Relaxed structures: Mn6BGe2

One point defect at a time was put into Mn6BGe2: Ge vacancy; Mn-on-Ge antisite. The perfect cell has 27 atoms. Its lattice was held, and the atoms relaxed.

Mn6BGe2 (P31m), spin-polarized, relaxed in r2SCAN:
{"group": "P31m", "cell": {"a": 6.466, "c": 3.177}, "sites": [["B", "1a", 0, 0, 0.5001], ["Ge", "2b", "1/3", "2/3", 0], ["Mn", "3c", 0, 0.2346, 0], ["Mn", "3c", 0, 0.6109, 0.5]]}

Mn6BGe2 (started in P31m), spin-polarized, relaxed in PBEsol:
{"group": "P-62m", "cell": {"a": 6.297, "c": 2.893}, "sites": [["B", "1b", 0, 0, 0.5], ["Ge", "2c", "1/3", "2/3", 0], ["Mn", "3f", 0, 0.2361, 0], ["Mn", "3g", 0, 0.6219, 0.5]]}

Mn6BGe2 (started in P31m), spin-polarized, relaxed in r2SCAN+rVV10:
{"group": "P-62m", "cell": {"a": 6.444, "c": 3.158}, "sites": [["B", "1b", 0, 0, 0.5], ["Ge", "2c", "1/3", "2/3", 0], ["Mn", "3f", 0, 0.2353, 0], ["Mn", "3g", 0, 0.6107, 0.5]]}

A neutral Ge vacancy in Mn6BGe2 (P31m), 27-atom cell, spin-polarized, relaxed in r2SCAN:
{"group": "R3", "cell": {"a": 11.2, "c": 9.531}, "sites": [["B", "9b", 0.0042, 0.6673, 0.5], ["Ge", "3a", 0, 0, 0.0038], ["Ge", "3a", 0, 0, 0.6658], ["Ge", "9b", 0.0021, 0.3342, 0.6668], ["Mn", "9b", 0.0746, 0.5864, 0.9973], ["Mn", "9b", 0.0778, 0.8222, 0.0021], ["Mn", "9b", 0.078, 0.5871, 0.3335], ["Mn", "9b", 0.1955, 0.0709, 0.4934], ["Mn", "9b", 0.1986, 0.0722, 0.1724], ["Mn", "9b", 0.2019, 0.0736, 0.8336]]}

A neutral Ge vacancy in Mn6BGe2 (P31m), 27-atom cell, spin-polarized, relaxed in PBEsol (doubtful):
{"group": "R3", "cell": {"a": 10.907, "c": 8.68}, "sites": [["B", "9b", 0.0005, 0.6711, 0.8331], ["Ge", "3a", 0, 0, 0.0093], ["Ge", "3a", 0, 0, 0.6656], ["Ge", "9b", 0.0017, 0.3312, 0.6671], ["Mn", "9b", 0.0764, 0.5865, 0.6703], ["Mn", "9b", 0.0781, 0.8233, 0.6649], ["Mn", "9b", 0.0783, 0.5873, 0.9975], ["Mn", "9b", 0.1879, 0.0726, 0.4815], ["Mn", "9b", 0.1973, 0.0769, 0.1794], ["Mn", "9b", 0.2025, 0.079, 0.8368]]}

A neutral Ge vacancy in Mn6BGe2 (P31m), 27-atom cell, spin-polarized, relaxed in r2SCAN+rVV10:
{"group": "R3", "cell": {"a": 11.162, "c": 9.475}, "sites": [["B", "9b", 0.0039, 0.6673, 0.5], ["Ge", "3a", 0, 0, 0.0033], ["Ge", "3a", 0, 0, 0.666], ["Ge", "9b", 0.0021, 0.3343, 0.6669], ["Mn", "9b", 0.0754, 0.5864, 0.9973], ["Mn", "9b", 0.0779, 0.5886, 0.6686], ["Mn", "9b", 0.0782, 0.5871, 0.3336], ["Mn", "9b", 0.1954, 0.0708, 0.4934], ["Mn", "9b", 0.1981, 0.0718, 0.1724], ["Mn", "9b", 0.2021, 0.0735, 0.8336]]}

A neutral Mn-on-Ge antisite in Mn6BGe2 (P31m), 27-atom cell, spin-polarized, relaxed in r2SCAN:
{"group": "R3", "cell": {"a": 11.2, "c": 9.531}, "sites": [["B", "9b", 0.0019, 0.674, 0.8334], ["Ge", "3a", 0, 0, 0.0188], ["Ge", "3a", 0, 0, 0.6535], ["Ge", "9b", 0, 0.3313, 0.6666], ["Mn", "3a", 0, 0, 0.327], ["Mn", "9b", 0.0726, 0.5865, 0.9999], ["Mn", "9b", 0.0773, 0.8243, 0.0061], ["Mn", "9b", 0.0787, 0.5873, 0.328], ["Mn", "9b", 0.1953, 0.4511, 0.8343], ["Mn", "9b", 0.1962, 0.0705, 0.8343], ["Mn", "9b", 0.1991, 0.46, 0.1643]]}

A neutral Mn-on-Ge antisite in Mn6BGe2 (P31m), 27-atom cell, spin-polarized, relaxed in PBEsol (doubtful):
{"group": "R3", "cell": {"a": 10.907, "c": 8.68}, "sites": [["B", "9b", 0.0025, 0.6605, 0.5004], ["Ge", "3a", 0, 0, 0.03], ["Ge", "3a", 0, 0, 0.639], ["Ge", "9b", 0.0032, 0.3435, 0.3327], ["Mn", "3a", 0, 0, 0.3318], ["Mn", "9b", 0.0762, 0.585, 0.0039], ["Mn", "9b", 0.0763, 0.8228, 0.6562], ["Mn", "9b", 0.0778, 0.8247, 0.0072], ["Mn", "9b", 0.1894, 0.0736, 0.8333], ["Mn", "9b", 0.2024, 0.4535, 0.8475], ["Mn", "9b", 0.2039, 0.4564, 0.1518]]}

A neutral Mn-on-Ge antisite in Mn6BGe2 (P31m), 27-atom cell, spin-polarized, relaxed in r2SCAN+rVV10:
{"group": "R3", "cell": {"a": 11.162, "c": 9.475}, "sites": [["B", "9b", 0.0016, 0.6736, 0.8335], ["Ge", "3a", 0, 0, 0.0186], ["Ge", "3a", 0, 0, 0.6536], ["Ge", "9b", 0.0002, 0.3314, 0.6666], ["Mn", "3a", 0, 0, 0.327], ["Mn", "9b", 0.0729, 0.5863, 0.9998], ["Mn", "9b", 0.0776, 0.8247, 0.0059], ["Mn", "9b", 0.0788, 0.5872, 0.3284], ["Mn", "9b", 0.1953, 0.4516, 0.8344], ["Mn", "9b", 0.1962, 0.0704, 0.8343], ["Mn", "9b", 0.1991, 0.46, 0.1641]]}
